Relaxed surfaces of Ag2In2Te3S (C2)

Miller indices refer to the conventional cell with roughly a = 13.9 Å, b = 6.5 Å, c = 6.4 Å, beta = 115.8°. A slab's termination, or an adsorbate's site, needn't be the most stable one. Unless it was free, the lattice is the bulk crystal's, which may come from another functional.

A (110) slab (6 Ag, 6 In, 3 S and 9 Te atoms), relaxed in r2SCAN+rVV10 with the first 11 atoms held:
24
Lattice="6.272 0 0 -3.0272 6.9464 0 0 0 30.5058" pbc="T T F"
Te 0 2.132 11.989
Ag -1.774 4.128 12.858
Te -0.026 6.276 13.344
Ag 1.774 1.684 14.118
S 3.136 3.644 14.921
In 1.658 5.608 15.455
Te 0.026 0.833 16.15
In 4.614 2.94 16.831
Te 0 5.05 17.647
Ag 1.253 0.098 18.517
Te 3.002 2.247 19.003
Te 0.425 3.344 7.269
Ag 4.72 1.915 8.208
Ag -0.883 5.188 8.768
S 3.036 0.626 9.327
In 1.538 2.68 9.698
Te 3.244 4.817 10.469
In 4.633 0.015 11.187
Ag 1.456 4.364 19.933
S 2.937 6.428 20.402
In 4.682 1.565 21.138
In -1.317 5.948 21.714
Te 0.03 3.6 22.163
Te 2.861 0.992 23.152

A (110) slab (6 Ag, 6 In, 3 S and 9 Te atoms), relaxed in r2SCAN+rVV10 with the first 11 atoms held:
24
Lattice="6.272 0 0 -3.0272 6.9464 0 0 0 30.5728" pbc="T T F"
Ag 1.774 1.684 12.056
S 3.136 3.644 12.858
In 1.658 5.608 13.393
Te 0.026 0.833 14.088
In 4.614 2.94 14.768
Te 0 5.05 15.585
Ag 1.253 0.098 16.454
Te 3.002 2.247 16.94
Ag 1.774 4.601 17.714
S 3.136 6.561 18.517
In 4.685 1.579 19.051
S 3.024 0.749 7.412
Te 3.358 5.006 8.15
In 2.048 2.633 8.523
In 1.606 6.943 9.095
Te -0.162 2.223 10.088
Ag 4.269 4.321 10.673
Te -0.011 6.267 11.288
Te -0.061 3.846 19.692
In -1.806 5.878 20.554
Te 2.869 1.159 21.153
Ag 1.833 3.778 21.611
Ag 1.623 6.6 22.345
Te 3.641 5.123 23.096

A (001) slab (6 Ag, 6 In, 3 S and 9 Te atoms), relaxed in r2SCAN+rVV10 with the first 12 atoms held:
24
Lattice="6.3662 0 0 -3.1831 6.8764 0 0 0 30.9571" pbc="T T F"
Te 4.654 2.761 11.507
Ag -0.025 4.776 12.494
Te 1.391 0.001 12.832
In 2.961 2.143 13.656
S 1.586 4.142 14.322
In 2.961 6.14 14.989
Te 4.574 1.406 15.813
Ag -0.025 3.507 16.151
Te -1.713 5.522 17.138
Ag 3.158 0.661 18.126
Te 1.391 2.762 18.463
In 2.961 4.904 19.287
Te -1.805 4.12 7.172
S 1.517 1.43 8.544
In -0.683 6.076 8.664
In 2.991 3.291 9.284
Te 1.503 5.518 10.243
Ag 0.05 0.82 10.481
S 4.781 0.049 19.927
In -0.165 2.009 20.683
Ag 2.835 0.102 21.429
Te -1.609 4.337 21.38
Ag 2.867 2.846 22.428
Te 0.955 1.186 23.07

A (11-1) slab (6 Ag, 6 In, 3 S and 9 Te atoms), relaxed in r2SCAN+rVV10 with the first 8 atoms held:
24
Lattice="7.5774 0 0 -2.3974 7.2825 0 0 0 25.8966" pbc="T T F"
In 0.701 3.742 11.739
Ag 3.193 7.027 11.668
Te 0.551 0.942 11.764
S 3.092 4.516 11.846
Te 4.319 0.916 13.886
In 4.328 3.708 13.882
Te -0.645 4.679 13.999
Ag 1.671 0.198 14.229
Te 3.428 4.607 6.827
S 0.686 0.938 7.51
In 3.731 7.053 7.918
Ag 1.274 3.408 7.961
In 1.934 0.07 9.469
Ag 3.944 4.152 9.485
Te -0.705 4.576 9.483
Te 4.456 1.221 9.557
Te 2.949 4.62 16.116
In 5.697 0.126 16.198
S 0.454 1.075 16.273
Ag 0.18 3.708 16.504
Ag 4.882 3.574 17.701
In -0.39 7.06 17.689
Te 4.38 0.978 18.499
Te -0.606 4.694 18.954

A (20-1) slab (6 Ag, 6 In, 3 S and 9 Te atoms), relaxed in r2SCAN+rVV10 with the first 11 atoms held:
24
Lattice="6.3662 0 0 -3.1831 6.9749 0 0 0 30.2933" pbc="T T F"
Te 1.391 5.616 11.989
Ag -0.025 3.31 12.752
S 1.586 1.459 13.318
Ag 3.158 6.583 13.884
Te -1.792 4.276 14.647
In 2.961 2.1 15.325
Te 4.654 0 16.094
In -0.222 4.875 16.863
Te 1.391 2.699 17.541
Ag -0.025 0.392 18.304
S -1.597 5.516 18.87
S 1.837 4.313 7.596
Ag 0.044 5.771 8.117
Ag 0.231 2.92 8.807
Te 1.282 0.279 9.064
In 2.878 4.998 9.696
Te 4.581 2.926 10.593
In 2.919 0.77 11.292
Ag 3.03 3.815 19.493
Te 4.404 1.345 20.079
In -0.211 6.018 20.934
In 0.242 1.716 21.643
Te 1.595 4.101 21.853
Te -1.928 6.589 23.015
